Relaxed point defects in Li2Ga2GeS6 (Fdd2)

Each is one defect in a periodic cell, named by the atoms that it adds and removes. Nearby atoms may have rearranged, and its site needn't be the most stable one. Unless it was free, the lattice is the bulk crystal's, which may come from another functional.

One S vacancy (Ga12Ge6Li12S35, charge +2), relaxed in r2SCAN:
65
Lattice="6.1198 0 -10.2951 6.1198 0 10.2951 6.1198 -11.4314 0" pbc="T T T"
Ge 9.214 -5.716 -10.226
S 11.517 -9.754 -9.808
S 6.844 -1.682 -9.743
Ge 12.252 -11.408 -8.531
Ga 10.539 -8.357 -8.237
Ga 7.863 -3.051 -8.172
S 11.423 -8.384 -6.172
S 6.911 -3.012 -6.131
Li 10.166 -10.329 -5.332
Li 8.067 -1.026 -5.193
S 8.52 -7.386 -4.626
S 9.873 -4.058 -4.575
S 10.228 -0.588 -3.769
Li 13.11 -6.979 -3.364
Li 5.332 -4.226 -3.398
Ge 9.196 -5.734 -3.299
Ga 7.734 -8.836 -3.084
Ga 10.839 -2.681 -3.022
S 11.486 -9.786 -2.906
S 6.789 -1.743 -2.866
S 10.996 -6.273 -2.076
S 7.356 -5.24 -2.104
Li 16.108 -10.45 -1.617
Li 2.06 -0.997 -1.603
Ge 6.076 -0.032 -1.637
Ga 10.555 -8.397 -1.295
Ga 7.781 -3.129 -1.289
S 14.668 -7.428 -1.178
S 3.793 -4.022 -1.18
S 8.356 -8.736 -0.975
S 9.966 -2.761 -0.949
S 14.002 -10.902 -0.432
S 4.287 -0.548 -0.393
Li 11.32 -4.676 -0.003
Li 7.178 -6.728 0.057
Ga 13.613 -8.783 0.396
Ga 4.769 -2.648 0.416
S 11.434 -8.445 0.754
S 6.939 -3.015 0.78
Li 8.712 -1.289 1.111
S 4.903 -6.246 1.29
S 13.539 -5.163 1.306
Li 10.207 -10.452 1.684
S 9.88 -4.024 2.21
S 8.523 -7.367 2.28
S 14.496 -8.726 2.449
S 3.921 -2.686 2.495
S 10.413 -0.535 2.938
S 7.923 -10.875 3.004
Li 13.232 -6.783 3.349
Li 4.955 -4.752 3.381
Ge 9.181 -5.658 3.505
Ga 10.879 -2.632 3.734
Ga 7.46 -8.773 3.794
S 11.464 -9.719 3.945
S 7.325 -5.155 4.721
S 10.971 -6.085 4.814
Ga 10.412 -8.191 5.314
S 9.953 -2.515 5.817
Ge 11.865 -10.681 5.889
S 8.342 -8.72 5.865
Ga 8.018 -3.464 5.944
S 14.012 -11.019 6.378
S 11.503 -8.867 7.285
S 6.901 -2.967 7.741

One S vacancy (Ga12Ge6Li12S35, charge -2), relaxed in r2SCAN:
65
Lattice="6.1198 0 -10.2951 6.1198 0 10.2951 6.1198 -11.4314 0" pbc="T T T"
Ge 9.157 -5.621 -10.118
S 11.579 -9.763 -9.662
S 6.798 -1.627 -9.578
Ge 12.258 -11.378 -8.298
Ga 10.587 -8.319 -8.175
Ga 7.779 -3.037 -8.05
S 11.455 -8.254 -6.115
S 6.852 -2.876 -6.006
Li 10.091 -10.094 -5.076
Li 8.185 -1.005 -5.112
S 9.73 -4.262 -4.675
S 8.51 -7.632 -4.461
Li 5.482 -4.405 -3.974
Ge 9.106 -5.859 -3.282
Ga 10.885 -2.887 -3.201
Li 13.221 -6.178 -3.074
S 11.577 -9.754 -2.862
Ga 7.44 -8.989 -2.916
S 6.728 -1.688 -2.878
S 7.274 -5.231 -2.134
S 10.865 -6.269 -1.961
Li 16.393 -10.704 -1.811
Ge 6.113 -0.004 -1.569
Ga 7.781 -3.111 -1.362
Ga 10.527 -8.431 -1.287
S 14.592 -7.266 -1.14
S 3.737 -3.932 -1.069
S 9.972 -2.705 -1.144
S 8.37 -8.84 -0.891
S 14.117 -10.876 -0.454
S 4.321 -0.503 -0.346
Li 7.216 -6.853 0.113
Li 11.245 -4.417 0.154
Ga 13.653 -8.765 0.357
Ga 4.775 -2.589 0.504
S 11.484 -8.447 0.741
S 6.974 -2.978 0.721
S 4.879 -6.194 1.334
S 13.478 -5.154 1.433
Li 8.251 -0.991 1.718
Li 10.093 -10.166 1.868
S 8.518 -7.285 2.217
S 10.005 -4.008 2.213
S 14.536 -8.75 2.421
S 3.857 -2.704 2.557
S 7.924 -10.773 3.243
S 10.42 -0.403 3.204
Li 13.249 -6.968 3.435
Li 5.02 -4.715 3.473
S 6.832 -1.42 3.652
Ga 7.543 -8.526 3.814
Ge 9.182 -5.578 3.8
Ga 10.766 -2.606 3.805
S 11.453 -9.64 4.064
S 11.391 -6.239 4.721
Ga 7.368 -3.72 4.817
Ge 12.268 -11.423 5.093
Ga 10.622 -8.14 5.631
S 9.622 -3.006 5.677
S 8.369 -8.155 5.881
S 4.395 -0.721 6.346
S 14.046 -11.028 6.444
S 6.857 -3.572 7.298
S 11.382 -8.621 7.699
Li 8.592 -1.898 7.67

One S vacancy (Ga12Ge6Li12S35, charge +1, atomic moments summing to 0.7 μB), relaxed in r2SCAN:
65
Lattice="6.1198 0 -10.2951 6.1198 0 10.2951 6.1198 -11.4314 0" pbc="T T T"
Ge 9.205 -5.699 -10.206
S 11.531 -9.76 -9.808
S 6.875 -1.679 -9.753
Ge 12.26 -11.42 -8.533
Ga 10.561 -8.366 -8.234
Ga 7.85 -3.058 -8.162
S 11.433 -8.388 -6.162
S 6.892 -3.017 -6.125
Li 10.188 -10.335 -5.291
Li 8.021 -1.036 -5.171
S 8.495 -7.33 -4.642
S 9.843 -4.043 -4.589
S 8.266 -10.944 -3.887
S 9.979 -0.544 -3.758
Li 13.123 -6.997 -3.356
Li 5.286 -4.255 -3.358
Ge 9.171 -5.707 -3.311
Ga 7.8 -8.882 -3.126
Ga 10.691 -2.558 -3.054
S 11.577 -9.741 -2.855
S 6.704 -1.765 -2.81
S 10.999 -6.24 -2.115
S 7.335 -5.234 -2.085
Li 16.094 -10.462 -1.726
Li 2.134 -0.875 -1.708
Ge 6.082 -0.015 -1.587
Ga 10.571 -8.354 -1.297
Ga 7.748 -3.132 -1.256
S 14.697 -7.41 -1.18
S 3.751 -3.984 -1.155
S 8.375 -8.665 -0.988
S 9.938 -2.78 -0.931
S 14.03 -10.902 -0.41
S 4.296 -0.498 -0.324
Li 11.319 -4.685 -0.032
Li 7.182 -6.72 0.058
Ga 13.64 -8.774 0.392
Ga 4.749 -2.62 0.446
S 11.47 -8.377 0.742
S 6.917 -3.014 0.818
Li 8.758 -1.326 1.077
S 4.899 -6.241 1.298
S 13.519 -5.177 1.325
Li 10.224 -10.335 1.744
S 9.88 -4.07 2.234
S 8.507 -7.364 2.293
S 14.52 -8.731 2.444
S 3.909 -2.705 2.523
S 10.413 -0.549 2.928
S 7.922 -10.885 3.013
Li 13.115 -6.9 3.366
Li 4.929 -4.781 3.422
Ge 9.184 -5.691 3.558
Ga 10.862 -2.647 3.736
S 11.463 -9.694 3.843
Ga 7.473 -8.785 3.813
S 7.302 -5.159 4.739
S 10.951 -6.136 4.877
Ga 10.479 -8.31 5.326
Ge 11.99 -10.976 5.7
S 9.933 -2.572 5.813
S 8.366 -8.711 5.87
Ga 7.939 -3.41 5.919
S 11.607 -9.096 7.191
S 6.801 -2.775 7.648

One S vacancy (Ga12Ge6Li12S35, charge -1, atomic moments summing to 0.6 μB), relaxed in r2SCAN:
65
Lattice="6.1198 0 -10.2951 6.1198 0 10.2951 6.1198 -11.4314 0" pbc="T T T"
Ge 9.075 -5.635 -10.156
S 11.514 -9.694 -9.694
S 6.778 -1.554 -9.632
Ge 12.261 -11.294 -8.356
Ga 10.525 -8.287 -8.168
Ga 7.772 -2.964 -8.125
S 11.441 -8.188 -6.129
S 6.959 -2.803 -6.033
Li 8.217 -0.862 -5.132
Li 10.125 -10.026 -5.024
S 9.771 -4.317 -4.697
S 8.482 -7.663 -4.471
Li 5.638 -4.439 -4.049
Ge 9.122 -5.908 -3.294
Ga 10.907 -2.937 -3.225
Li 13.193 -6.343 -3.062
Ga 7.416 -9.007 -2.907
S 6.867 -1.657 -2.903
S 11.613 -9.741 -2.833
Li 2.489 -1.838 -2.398
S 7.277 -5.24 -2.193
S 10.865 -6.314 -1.948
Li 16.361 -10.642 -1.737
Ge 6.16 -0.023 -1.584
Ga 7.836 -3.137 -1.397
Ga 10.501 -8.474 -1.256
S 14.512 -7.326 -1.114
S 3.69 -3.974 -1.121
S 10.045 -2.842 -1.14
S 8.332 -8.836 -0.875
S 14.094 -10.921 -0.359
S 4.319 -0.569 -0.441
Li 7.103 -6.802 0.006
Li 11.103 -4.644 0.222
Ga 13.59 -8.808 0.42
Ga 4.778 -2.652 0.42
S 6.967 -3.058 0.668
S 11.407 -8.514 0.797
S 4.8 -6.176 1.296
S 13.423 -5.099 1.412
Li 10.186 -10.451 1.778
Li 8.326 -1.269 1.799
S 8.363 -6.991 2.226
S 9.987 -3.836 2.311
S 14.484 -8.709 2.471
S 3.858 -2.657 2.476
S 7.947 -10.65 3.132
S 10.464 -0.311 3.223
Li 13.164 -6.883 3.335
Li 4.726 -4.769 3.369
Ga 7.521 -8.435 3.758
Ge 9.107 -5.423 3.787
S 6.853 -1.688 3.841
Ga 10.887 -2.461 3.881
S 11.474 -9.757 4.053
S 11.274 -6.229 4.64
Ga 7.814 -3.51 5.066
Ge 6.156 -0.075 5.169
Ga 10.612 -8.191 5.562
S 8.364 -8.164 5.824
S 9.899 -2.802 5.871
S 4.395 -0.757 6.413
S 14.05 -11.064 6.492
S 6.913 -3.629 7.228
S 11.355 -8.607 7.649

One Ga vacancy (Ga11Ge6Li12S36, charge -3), loosely relaxed in r2SCAN:
65
Lattice="6.1198 0 -10.2951 6.1198 0 10.2951 6.1198 -11.4314 0" pbc="T T T"
Ge 9.222 -5.83 -10.06
S 11.492 -9.888 -9.731
Ge 6.215 -0.037 -8.413
Ga 10.711 -8.485 -8.055
Ga 7.863 -3.04 -8.094
S 11.591 -8.764 -6.099
S 6.986 -3.079 -6.041
Li 10.04 -10.314 -5.307
Li 14.243 -11.337 -4.97
Li 13.005 -7.492 -4.741
S 8.592 -7.371 -4.581
S 9.956 -4.073 -4.624
S 14.59 -9.105 -4.109
Li 5.022 -4.969 -3.498
Ge 9.229 -5.687 -3.295
Ga 10.911 -2.639 -3.093
Ga 7.548 -8.732 -3.032
S 6.839 -1.499 -2.952
S 11.468 -9.701 -2.774
S 7.339 -5.098 -2.213
Li 15.785 -9.728 -1.985
S 10.984 -6.175 -2.012
Ge 12.165 -11.403 -1.554
Li 1.984 -1.12 -1.612
Ga 7.789 -2.973 -1.456
Ga 10.55 -8.279 -1.214
S 3.774 -4.202 -1.129
S 9.964 -2.685 -1.065
S 14.598 -7.474 -1.037
S 8.357 -8.634 -0.95
S 4.231 -0.628 -0.432
S 13.983 -10.93 -0.304
Li 7.19 -6.579 -0.029
Li 11.331 -4.474 0.083
Ga 4.74 -2.715 0.358
Ga 13.612 -8.826 0.544
S 6.946 -3.002 0.627
S 12.858 -1.841 0.588
S 11.441 -8.377 0.84
S 4.956 -6.34 1.393
S 13.547 -5.227 1.439
Li 8.322 -1.189 1.691
Li 9.509 -9.451 2.042
S 8.377 -7.247 2.001
S 9.946 -3.979 2.24
S 3.958 -2.84 2.442
S 14.578 -8.748 2.549
S 8.079 -11.146 2.927
S 10.471 -0.619 3.075
Ge 9.142 -5.754 3.31
Li 5.133 -4.778 3.381
Li 13.233 -6.866 3.483
Ga 10.962 -2.705 3.872
S 11.649 -9.714 4.039
S 6.921 -1.664 3.998
S 10.863 -6.373 4.639
S 7.349 -5.179 4.587
Ge 12.306 -11.425 5.26
Ga 7.853 -3.142 5.528
Ga 10.467 -8.463 5.585
S 10.033 -2.885 5.916
S 14.095 -10.88 6.526
S 4.397 -0.52 6.469
S 11.536 -8.193 7.571
S 6.959 -3.028 7.578

One Ga vacancy (Ga11Ge6Li12S36, charge -2, atomic moments summing to 0.6 μB), relaxed in r2SCAN:
65
Lattice="6.1198 0 -10.2951 6.1198 0 10.2951 6.1198 -11.4314 0" pbc="T T T"
Ge 9.225 -5.793 -10.048
S 11.381 -9.855 -9.824
S 6.864 -1.656 -9.701
Ge 6.019 -0.007 -8.466
Ga 10.666 -8.452 -8.152
Ga 7.852 -3.025 -8.116
S 13.646 -10.645 -7.081
S 11.694 -8.864 -6.215
S 6.992 -2.875 -6.072
Li 10.016 -10.387 -5.398
Li 8.175 -0.148 -4.819
Li 13.014 -7.54 -4.622
S 8.674 -7.382 -4.614
S 9.973 -4.042 -4.606
S 14.612 -9.188 -4.14
Li 5.046 -5.005 -3.491
Ge 9.267 -5.691 -3.307
Ga 7.585 -8.742 -3.077
Ga 10.951 -2.659 -3.041
S 6.877 -1.533 -2.931
S 11.486 -9.706 -2.801
S 7.385 -5.124 -2.207
Li 15.843 -9.74 -1.961
S 11.029 -6.212 -2.046
Li 2.061 -1.027 -1.762
Ge 12.195 -11.402 -1.575
Ga 7.833 -3.002 -1.423
Ga 10.558 -8.305 -1.223
S 3.791 -4.19 -1.125
S 8.363 -8.662 -0.979
S 14.639 -7.47 -1.002
S 10.008 -2.721 -1.011
S 4.248 -0.604 -0.465
S 13.996 -10.924 -0.31
Li 7.243 -6.589 -0.012
Li 11.266 -4.628 0.05
Ga 4.744 -2.683 0.345
Ga 13.613 -8.829 0.549
S 6.939 -3.032 0.64
S 11.444 -8.378 0.838
S 13.526 -5.18 1.434
S 4.936 -6.287 1.459
Li 8.192 -1.185 1.688
S 8.4 -7.277 2.004
Li 9.559 -9.479 2.167
S 9.968 -4.024 2.246
S 3.93 -2.717 2.429
S 14.576 -8.738 2.576
S 10.298 -0.646 2.989
Ge 9.157 -5.786 3.325
Li 5.188 -4.589 3.416
Li 13.222 -6.86 3.478
Ga 10.931 -2.69 3.853
S 11.61 -9.793 3.984
S 6.891 -1.75 4.021
S 10.88 -6.411 4.642
S 7.367 -5.233 4.624
Ge 6.174 -0.045 5.244
Ga 10.482 -8.511 5.557
Ga 7.868 -3.194 5.566
S 10.054 -2.903 5.909
S 14.119 -10.882 6.44
S 4.433 -0.534 6.533
S 11.569 -8.212 7.522
S 7.002 -3.032 7.623

One interstitial S atom (Ga12Ge6Li12S37, charge -2), relaxed in r2SCAN:
67
Lattice="6.1198 0 -10.2951 6.1198 0 10.2951 6.1198 -11.4314 0" pbc="T T T"
S 11.483 -10.035 -9.871
Ge 9.154 -5.612 -9.798
Ga 10.65 -8.384 -8.525
Ge 6.053 -0.104 -8.434
Ga 7.903 -3.279 -8.006
S 9.568 -5.123 -7.597
S 11.466 -8.138 -6.395
S 6.963 -3.021 -5.945
Li 8.46 -1.108 -5.473
Li 10.024 -9.817 -5.271
S 8.524 -7.302 -4.549
S 9.97 -3.937 -4.549
Ge 9.216 -5.587 -3.306
Li 13.258 -6.834 -3.195
Li 4.968 -4.737 -3.234
Ga 7.464 -8.677 -3.012
Ga 10.831 -2.504 -2.997
S 6.852 -1.512 -3.01
S 11.554 -9.534 -2.95
Li 2.602 -1.244 -2.304
S 7.367 -5.052 -2.127
S 10.945 -6.116 -1.971
Ge 12.27 -11.278 -1.744
Li 16.245 -10.334 -1.745
Ga 7.705 -2.896 -1.375
Ga 10.532 -8.289 -1.28
S 8.348 -8.649 -0.963
S 14.528 -7.238 -1.029
S 9.859 -2.454 -0.978
S 3.64 -3.957 -0.923
S 4.299 -0.458 -0.66
S 14.033 -10.812 -0.458
Li 7.509 -6.549 -0.091
Li 11.259 -4.168 -0.038
Ga 13.558 -8.718 0.391
S 5.217 -6.647 0.543
Ga 4.663 -2.472 0.47
S 6.851 -2.905 0.711
S 11.361 -8.59 0.766
S 12.746 -1.878 0.776
S 13.058 -5.1 1.148
Li 10.076 -10.783 1.663
Li 8.334 -1.302 1.935
S 8.556 -7.16 2.274
S 14.611 -8.669 2.376
S 3.674 -1.865 2.369
S 9.798 -3.788 2.475
Li 5.747 -5.803 2.872
S 7.861 -10.758 2.991
Li 13.738 -6.464 3.224
S 10.442 -0.405 3.291
Ga 7.507 -8.645 3.739
Ge 9.23 -5.571 3.662
S 11.562 -9.713 3.908
Ga 10.936 -2.521 4.045
S 6.815 -1.655 4.02
S 11.055 -6.151 4.804
S 7.38 -5.179 4.88
Ge 12.265 -11.345 5.216
Ga 10.58 -8.304 5.46
Ga 7.737 -3.044 5.606
S 8.388 -8.617 5.803
S 9.924 -2.711 6.072
S 14.091 -10.756 6.386
S 4.312 -0.417 6.418
S 11.392 -8.39 7.545
S 6.883 -2.856 7.671

One interstitial S atom (Ga12Ge6Li12S37, charge -1, atomic moments summing to 0.6 μB), relaxed in r2SCAN:
67
Lattice="6.1198 0 -10.2951 6.1198 0 10.2951 6.1198 -11.4314 0" pbc="T T T"
S 11.5 -10.015 -9.881
Ge 9.253 -5.618 -9.843
Ga 10.661 -8.394 -8.525
Ge 6.05 -0.067 -8.439
Ga 7.585 -3.135 -8.151
S 9.856 -5.16 -7.623
Li 7.734 -6.331 -6.97
S 11.517 -8.207 -6.416
S 6.899 -2.958 -6.008
Li 10.032 -9.833 -5.26
Li 8.247 -1.021 -5.216
S 8.564 -7.295 -4.556
S 9.926 -3.885 -4.536
Ge 9.22 -5.565 -3.315
Li 4.952 -4.768 -3.263
Li 13.293 -6.822 -3.23
Ga 7.473 -8.666 -3.026
Ga 10.813 -2.491 -2.966
S 11.54 -9.586 -2.892
S 6.776 -1.524 -2.921
Li 2.533 -1.175 -2.259
S 7.357 -5.063 -2.148
S 10.967 -6.101 -2.006
Li 16.207 -10.26 -1.744
Ge 12.233 -11.287 -1.63
Ga 10.538 -8.249 -1.288
Ga 7.705 -2.934 -1.347
S 8.361 -8.636 -0.971
S 14.512 -7.215 -1.049
S 3.652 -3.996 -1.019
S 9.853 -2.497 -0.937
S 4.258 -0.441 -0.475
S 14.01 -10.809 -0.37
Li 7.543 -6.521 -0.127
Li 11.251 -4.301 -0.052
Ga 13.571 -8.674 0.408
S 5.229 -6.737 0.428
Ga 4.649 -2.546 0.404
S 12.758 -1.753 0.615
S 6.821 -2.96 0.729
S 11.379 -8.438 0.772
S 13.159 -5.115 1.198
Li 10.172 -10.408 1.64
Li 8.279 -1.32 1.918
S 8.518 -7.149 2.267
S 14.623 -8.561 2.391
S 3.634 -2.468 2.426
S 9.784 -3.796 2.46
Li 6.017 -5.944 2.743
S 7.93 -10.845 2.96
S 10.426 -0.393 3.252
Ga 7.559 -8.716 3.726
Ge 9.239 -5.576 3.668
S 11.566 -9.732 3.894
S 6.76 -1.672 4.024
Ga 10.852 -2.503 4.059
S 11.078 -6.161 4.769
S 7.396 -5.198 4.897
Ge 12.238 -11.358 5.232
Ga 10.597 -8.308 5.444
Ga 7.699 -3.054 5.615
S 8.408 -8.652 5.794
S 9.883 -2.691 6.083
S 14.078 -10.754 6.378
S 4.293 -0.395 6.464
S 11.404 -8.36 7.528
S 6.866 -2.861 7.684

One interstitial Ga atom (Ga13Ge6Li12S36, charge +3), relaxed in r2SCAN:
67
Lattice="6.1198 0 -10.2951 6.1198 0 10.2951 6.1198 -11.4314 0" pbc="T T T"
Ge 9.182 -5.652 -10.231
S 7.008 -1.71 -9.72
Ge 6.29 0 -8.491
Ga 10.609 -8.491 -8.191
Ga 7.811 -3.191 -8.137
S 11.453 -8.487 -6.126
S 6.906 -3.058 -6.12
Li 11.066 -6.246 -5.227
Li 10.262 -10.589 -5.068
Li 8.092 -1.09 -5.118
S 8.436 -7.329 -4.66
S 9.761 -4.07 -4.637
Li 5.09 -4.38 -3.441
Ge 9.022 -5.678 -3.307
Ga 7.515 -8.802 -3.106
Ga 10.816 -2.634 -3.139
Li 13.374 -6.881 -3.025
S 11.611 -9.804 -2.946
S 6.692 -1.806 -2.778
S 10.96 -6.271 -2.283
S 7.285 -5.226 -2.001
Li 16.327 -10.344 -1.825
Li 1.992 -1.097 -1.847
Ge 6.113 -0.01 -1.604
Ga 10.594 -8.384 -1.435
Ga 7.864 -3.136 -1.294
S 3.696 -3.955 -1.198
S 8.455 -8.829 -1.073
S 14.811 -7.424 -1.142
S 10.025 -2.725 -1.032
S 14.075 -10.903 -0.446
S 4.248 -0.386 -0.383
Li 7.036 -7.128 -0.185
Li 11.256 -4.737 -0.112
Ga 13.637 -8.784 0.319
Ga 4.648 -2.476 0.275
S 5.571 -9.739 0.53
S 11.499 -8.281 0.624
S 6.842 -2.917 0.792
S 4.974 -6.279 1.211
S 13.525 -5.269 1.332
Li 10.132 -10.048 1.718
S 9.913 -4.053 2.055
Li 8.293 -0.012 2.093
S 8.464 -7.447 2.195
Ga 5.8 -4.362 2.291
S 14.545 -8.84 2.395
S 3.993 -2.872 2.441
S 10.586 -0.501 3.004
S 8.053 -10.894 3.081
Ge 9.195 -5.701 3.313
Li 13.084 -7.06 3.511
Ga 10.875 -2.674 3.662
S 6.772 -1.358 3.748
Ga 7.548 -8.789 3.855
S 11.504 -9.52 3.996
S 7.084 -4.906 4.156
S 10.811 -6.082 4.792
Ge 12.156 -11.278 5.185
Ga 7.672 -2.824 5.255
Ga 10.5 -8.216 5.602
S 9.85 -2.67 5.656
S 8.334 -8.596 5.928
S 14.008 -10.902 6.396
S 4.246 -0.5 6.38
S 6.885 -3.042 7.334
S 11.486 -8.358 7.604

One interstitial Ga atom (Ga13Ge6Li12S36, charge +2, atomic moments summing to 0.7 μB), relaxed in r2SCAN:
67
Lattice="6.1198 0 -10.2951 6.1198 0 10.2951 6.1198 -11.4314 0" pbc="T T T"
S 11.602 -9.708 -9.776
S 6.83 -1.647 -9.779
Ge 12.27 -11.401 -8.497
Ga 10.544 -8.363 -8.24
Ga 7.75 -3.07 -8.217
S 11.413 -8.464 -6.166
S 6.899 -3.011 -6.165
Li 11.158 -6.241 -5.179
Li 8.108 -1.052 -5.159
Li 10.218 -10.5 -5.139
S 8.404 -7.334 -4.669
S 9.806 -4.082 -4.647
Li 5.176 -4.571 -3.502
Li 13.597 -6.652 -3.286
Ge 9.027 -5.69 -3.321
Ga 7.495 -8.835 -3.132
Ga 10.832 -2.7 -3.08
S 11.578 -9.762 -3.028
S 6.78 -1.734 -2.872
S 10.98 -6.273 -2.344
S 7.282 -5.201 -2.021
Li 16.319 -10.4 -1.801
Li 1.971 -1.03 -1.781
Ge 12.229 -11.402 -1.708
Ga 10.582 -8.368 -1.481
Ga 7.816 -3.082 -1.312
S 14.742 -7.346 -1.198
S 3.759 -3.972 -1.229
S 8.425 -8.768 -1.098
S 9.987 -2.772 -1
S 14.048 -10.833 -0.518
S 4.236 -0.369 -0.514
Li 7.035 -7.03 -0.071
Li 11.232 -4.77 -0.065
Ge 3.093 -5.638 0.068
Ga 4.641 -2.449 0.224
Ga 13.617 -8.721 0.278
S 11.459 -8.283 0.588
S 6.838 -2.741 0.741
S 4.911 -6.2 1.286
S 13.519 -5.184 1.295
Li 10.066 -10.097 1.631
Li 8.176 -0.41 1.831
S 8.475 -7.422 2.234
S 9.818 -4.049 2.205
S 3.839 -2.55 2.349
S 14.492 -8.789 2.356
Ga 5.799 -3.98 2.677
S 7.948 -10.893 3.042
S 10.451 -0.509 3.005
Li 13.211 -6.851 3.365
Ge 9.244 -5.758 3.474
Ga 10.842 -2.653 3.746
Ga 7.505 -8.783 3.829
S 11.508 -9.775 3.915
S 6.84 -1.702 3.94
S 11.034 -6.257 4.707
S 7.429 -5.193 4.753
Ge 6.041 -0.02 5.201
Ga 10.564 -8.372 5.498
Ga 7.84 -3.044 5.551
S 10.003 -2.675 5.831
S 8.382 -8.66 5.877
S 14.02 -10.948 6.368
S 4.252 -0.583 6.418
S 11.454 -8.468 7.548
S 6.895 -3.048 7.569

One interstitial Ge atom (Ga12Ge7Li12S36, charge +4), relaxed in r2SCAN:
67
Lattice="6.1198 0 -10.2951 6.1198 0 10.2951 6.1198 -11.4314 0" pbc="T T T"
Ge 9.133 -5.615 -10.264
S 7.022 -1.701 -9.742
Ge 12.422 -11.417 -8.502
Ga 7.748 -3.192 -8.151
Ga 10.616 -8.527 -8.13
S 11.496 -8.434 -6.092
S 6.911 -3.034 -6.119
Li 10.293 -10.509 -5.066
Li 8.085 -1.012 -5.126
Li 11.198 -6.201 -5.018
S 8.447 -7.362 -4.651
S 9.744 -4.079 -4.653
Li 5.035 -4.421 -3.448
Ge 8.998 -5.686 -3.33
Ga 10.806 -2.632 -3.175
Ga 7.529 -8.821 -3.094
S 11.642 -9.723 -2.885
Li 13.196 -7.507 -2.859
S 6.653 -1.767 -2.767
S 10.934 -6.251 -2.279
S 7.255 -5.214 -2.032
Li 1.976 -1.13 -1.899
Li 16.355 -10.388 -1.847
Ge 12.259 -11.396 -1.566
Ga 10.558 -8.341 -1.367
Ga 7.875 -3.132 -1.374
S 3.655 -3.918 -1.226
S 14.878 -7.46 -1.092
S 10.012 -2.69 -1.056
S 8.44 -8.854 -1.042
S 14.1 -10.898 -0.404
S 4.259 -0.337 -0.364
Li 7.014 -7.129 -0.247
Li 11.238 -4.71 -0.159
Ga 4.615 -2.44 0.228
Ga 13.66 -8.776 0.372
S 5.569 -9.704 0.547
S 11.525 -8.235 0.662
S 6.812 -2.944 0.78
S 4.977 -6.233 1.185
S 13.5 -5.267 1.323
Li 10.163 -9.998 1.764
S 9.912 -4.036 2.031
Li 14.426 -11.414 2.136
S 8.464 -7.453 2.17
Ge 5.769 -4.357 2.227
S 14.554 -8.817 2.45
S 4.012 -2.891 2.428
S 10.608 -0.482 3.006
S 8.071 -10.897 3.053
Ge 9.238 -5.719 3.256
Li 13.082 -7.074 3.553
Ga 10.875 -2.658 3.658
S 6.777 -1.328 3.716
Ga 7.576 -8.802 3.845
S 11.549 -9.499 3.984
S 7.024 -4.867 4.068
S 10.786 -6.082 4.794
Ge 12.173 -11.262 5.175
Ga 7.657 -2.782 5.23
Ga 10.532 -8.227 5.602
S 9.835 -2.698 5.636
S 8.398 -8.731 5.906
S 14.028 -10.912 6.392
S 4.257 -0.495 6.352
S 6.867 -3.069 7.291
S 11.503 -8.364 7.611

One interstitial Ge atom (Ga12Ge7Li12S36, charge +2), relaxed in r2SCAN:
67
Lattice="6.1198 0 -10.2951 6.1198 0 10.2951 6.1198 -11.4314 0" pbc="T T T"
S 11.537 -9.697 -9.783
S 6.789 -1.633 -9.791
Ge 12.219 -11.386 -8.514
Ga 10.533 -8.314 -8.242
Ga 7.722 -3.043 -8.234
S 11.44 -8.398 -6.171
S 6.914 -2.992 -6.168
Li 11.321 -6.066 -5.444
Li 10.185 -10.367 -5.183
Li 8.094 -0.98 -5.176
S 8.469 -7.35 -4.651
S 9.877 -4.085 -4.639
Li 5.143 -4.712 -3.586
Ge 9.103 -5.708 -3.316
Li 13.473 -6.999 -3.243
Ga 7.503 -8.827 -3.134
Ga 10.854 -2.679 -3.052
S 11.618 -9.66 -2.98
S 6.805 -1.662 -2.898
S 10.978 -6.233 -2.199
S 7.293 -5.182 -2.096
Li 16.253 -10.323 -1.805
Li 1.918 -0.915 -1.803
Ge 12.248 -11.351 -1.706
Ga 10.557 -8.346 -1.394
Ga 7.803 -3.079 -1.381
S 3.74 -4.028 -1.293
S 14.692 -7.417 -1.159
S 8.392 -8.773 -1.078
S 9.952 -2.74 -0.983
S 4.209 -0.366 -0.601
S 14.036 -10.847 -0.446
Li 7.007 -6.976 -0.111
Ge 3.067 -5.666 0.038
Li 11.19 -4.714 -0.041
Ga 4.584 -2.457 0.111
Ga 13.587 -8.745 0.383
S 11.419 -8.339 0.678
S 6.772 -2.752 0.686
S 4.885 -6.177 1.244
S 13.503 -5.152 1.269
Li 10.093 -10.252 1.6
Li 8.244 -0.852 1.667
S 8.428 -7.34 2.244
S 9.719 -3.995 2.314
S 3.831 -2.461 2.266
S 14.494 -8.692 2.433
Ge 5.78 -3.816 2.734
S 7.917 -10.885 2.99
S 10.414 -0.5 3.009
Li 13.286 -6.731 3.354
Ge 9.221 -5.754 3.563
Ga 7.516 -8.776 3.789
Ga 10.839 -2.623 3.809
S 11.545 -9.854 3.86
S 6.898 -1.797 3.994
S 11.097 -6.311 4.641
S 7.6 -5.326 5.088
Ge 6.056 -0.053 5.193
Ga 10.612 -8.421 5.432
Ga 7.902 -3.122 5.672
S 8.449 -8.809 5.818
S 10.057 -2.661 5.91
S 14.034 -10.945 6.345
S 4.261 -0.59 6.406
S 11.458 -8.456 7.506
S 6.903 -2.976 7.658
